Relaxed point defects in V4AlC3 (P63/mmc)

Each is one defect in a periodic cell, named by the atoms that it adds and removes. Nearby atoms may have rearranged, and its site needn't be the most stable one. Unless it was free, the lattice is the bulk crystal's, which may come from another functional.

One interstitial He atom (Al6C18HeV24, net moment 0.6 μB), relaxed in r2SCAN with the lattice free:
49
Lattice="-4.3853 -2.5319 0 4.3853 -2.5319 0 0 0 22.8224" pbc="T T T"
C -1.465 -2.533 0.04
C 1.458 -2.533 0.04
C 4.382 -2.533 0.04
V -0.003 -3.377 1.269
V 2.92 -3.376 1.269
V 1.458 -0.845 1.269
C 1.458 -4.221 2.481
C -0.004 -1.689 2.481
C 2.92 -1.689 2.481
V -1.465 -2.533 3.535
V 1.458 -2.533 3.536
V 4.382 -2.533 3.536
Al -0.004 -3.376 5.7
Al 2.92 -3.377 5.7
Al 1.458 -0.845 5.7
V -1.465 -2.533 7.864
V 1.458 -2.533 7.863
V 4.382 -2.533 7.863
C 1.458 -4.221 8.919
C -0.004 -1.689 8.919
C 2.92 -1.689 8.919
V -0.004 -3.377 10.133
V 2.92 -3.377 10.133
V 1.458 -0.845 10.133
C -1.465 -2.533 11.359
C 1.458 -2.533 11.359
C 4.382 -2.533 11.359
V -1.465 -4.217 12.591
V -2.924 -1.691 12.591
V -0.007 -1.691 12.591
C -2.916 -3.37 13.801
C -0.015 -3.37 13.801
C -1.465 -0.858 13.801
V 1.458 -2.533 14.835
V 4.382 -2.533 14.835
V -1.465 -2.533 14.906
Al 0.895 -3.896 17.061
Al 2.92 -2.339 17.061
Al 0.559 -1.364 17.061
He -1.465 -2.533 17.653
V -1.465 -2.533 19.395
V 1.458 -2.533 19.356
V 4.382 -2.533 19.356
C -2.92 -3.373 20.42
C -0.011 -3.373 20.42
C -1.465 -0.853 20.42
V 1.453 -4.218 21.632
V 0.002 -1.686 21.632
V 2.92 -1.695 21.632
